Relaxed crystal structures

Ho3InN (Pm-3m), relaxed in r2SCAN:
{"group": "Pm-3m", "cell": {"a": 4.76}, "sites": [["Ho", "3c", 0, 0.5, 0.5], ["In", "1a", 0, 0, 0], ["N", "1b", 0.5, 0.5, 0.5]]}

Pr2BiN (P4/nmm), relaxed in r2SCAN:
{"group": "P4/nmm", "origin": 2, "cell": {"a": 4.77, "c": 9.496}, "sites": [["Pr", "2a", 0.75, 0.25, 0], ["Pr", "2c", 0.25, 0.25, 0.3253], ["Bi", "2c", 0.25, 0.25, 0.6945], ["N", "2c", 0.25, 0.25, 0.083]]}
